Relaxed structures from a DFT study of SiBr adsorbed on Si-terminated Mo3Si(110)

They can include metastable forms and reference structures, such as a clean host or a free molecule. Learned potentials proposed many of the starting structures, and made any amorphous part.

A slab (BrMo48Si25), relaxed in rev-vdW-DF2 with the first 32 atoms held:
74
Lattice="11.9807 0 0 -3.9936 11.2955 0 0 0 22.5" pbc="T T F"
Si 5.99 0 6
Si 9.984 1.412 6
Si 1.997 2.824 6
Si 5.99 4.236 6
Si -1.997 5.648 6
Si 1.997 7.06 6
Si 5.99 8.472 6
Si -1.997 9.884 6
Mo 0.499 0.706 6.865
Mo 3.494 0.706 6.865
Mo -0.499 3.53 6.865
Mo 8.486 3.53 6.865
Mo 4.493 6.354 6.865
Mo 7.488 6.354 6.865
Mo 0.499 9.178 6.865
Mo 3.494 9.178 6.865
Mo 7.987 0.706 7.729
Mo 5.99 2.118 7.729
Mo 3.994 3.53 7.729
Mo 1.997 4.942 7.729
Mo 0 6.354 7.729
Mo -1.997 7.766 7.729
Mo 7.987 9.178 7.729
Mo 5.99 10.589 7.729
Mo 1.498 2.118 8.594
Mo 10.483 2.118 8.594
Mo 6.489 4.942 8.594
Mo 9.485 4.942 8.594
Mo 2.496 7.766 8.594
Mo 5.491 7.766 8.594
Mo -1.498 10.589 8.594
Mo 1.498 10.589 8.594
Si 0.008 0.018 9.437
Si 3.98 1.403 9.44
Si -0.002 4.223 9.431
Si 4.008 5.661 9.437
Si 7.975 7.054 9.431
Si 0.005 8.479 9.43
Si 3.989 9.868 9.44
Si 8.003 2.846 9.455
Mo 9.413 0.637 10.332
Mo 6.528 0.76 10.273
Mo 5.45 3.439 10.332
Mo 2.56 3.617 10.316
Mo 1.453 6.267 10.317
Mo -1.44 6.435 10.345
Mo -2.563 9.107 10.317
Mo 6.55 9.267 10.316
Mo 10.018 3.544 11.147
Mo 7.989 4.979 11.148
Mo 2.004 0.706 11.166
Mo 0.017 2.117 11.162
Mo 5.984 6.369 11.162
Mo 3.991 7.772 11.166
Mo 1.988 9.166 11.158
Mo -0.008 10.577 11.158
Mo 4.444 2.035 12.089
Mo 7.537 2.188 12.081
Mo 0.483 4.887 12.1
Mo 3.54 5.008 12.114
Mo 8.44 7.732 12.1
Mo -0.429 7.865 12.093
Mo 4.431 10.516 12.09
Mo 7.535 10.655 12.114
Si 6.029 0.054 12.668
Si 9.943 1.34 12.711
Si 2.054 2.89 12.692
Si 5.936 4.174 12.71
Si -1.921 5.755 12.733
Si 1.958 6.996 12.698
Si 6.033 8.548 12.692
Si -2.044 9.826 12.698
Si 8.684 3.803 13.472
Br 8.966 4.191 15.69

A slab (BrMo48Si25), relaxed in rev-vdW-DF2 with the first 32 atoms held:
74
Lattice="11.9807 0 0 -3.9936 11.2955 0 0 0 22.5" pbc="T T F"
Si 5.99 0 6
Si 9.984 1.412 6
Si 1.997 2.824 6
Si 5.99 4.236 6
Si -1.997 5.648 6
Si 1.997 7.06 6
Si 5.99 8.472 6
Si -1.997 9.884 6
Mo 0.499 0.706 6.865
Mo 3.494 0.706 6.865
Mo -0.499 3.53 6.865
Mo 8.486 3.53 6.865
Mo 4.493 6.354 6.865
Mo 7.488 6.354 6.865
Mo 0.499 9.178 6.865
Mo 3.494 9.178 6.865
Mo 7.987 0.706 7.729
Mo 5.99 2.118 7.729
Mo 3.994 3.53 7.729
Mo 1.997 4.942 7.729
Mo 0 6.354 7.729
Mo -1.997 7.766 7.729
Mo 7.987 9.178 7.729
Mo 5.99 10.589 7.729
Mo 1.498 2.118 8.594
Mo 10.483 2.118 8.594
Mo 6.489 4.942 8.594
Mo 9.485 4.942 8.594
Mo 2.496 7.766 8.594
Mo 5.491 7.766 8.594
Mo -1.498 10.589 8.594
Mo 1.498 10.589 8.594
Si 0.008 0.013 9.434
Si 3.984 1.407 9.425
Si 7.991 2.837 9.439
Si -0.004 4.223 9.439
Si 4.003 5.652 9.425
Si 7.979 7.046 9.433
Si 0.012 8.482 9.438
Si 3.981 9.874 9.437
Mo 9.42 0.622 10.317
Mo 6.536 0.796 10.323
Mo 5.432 3.45 10.334
Mo 2.555 3.609 10.334
Mo 1.451 6.263 10.323
Mo -1.433 6.437 10.317
Mo -2.557 9.088 10.318
Mo 6.551 9.268 10.318
Mo 1.996 0.702 11.144
Mo 5.991 6.358 11.144
Mo -0.011 2.107 11.152
Mo 9.984 3.53 11.162
Mo 7.998 4.953 11.152
Mo 3.997 7.779 11.162
Mo 1.997 9.178 11.159
Mo -0.004 10.576 11.162
Mo 4.39 1.963 12.132
Mo 7.547 2.186 12.105
Mo 0.44 4.874 12.105
Mo 3.597 5.096 12.131
Mo 8.441 7.706 12.111
Mo -0.447 7.825 12.11
Mo 4.44 10.531 12.11
Mo 7.532 10.65 12.111
Si 6.035 0.056 12.709
Si 9.937 1.344 12.69
Si 1.993 2.877 12.705
Si 5.994 4.183 12.704
Si -1.95 5.716 12.689
Si 1.951 7.004 12.709
Si 6.037 8.537 12.685
Si -2.044 9.818 12.685
Si 3.994 3.529 14.036
Br 3.995 3.53 16.272
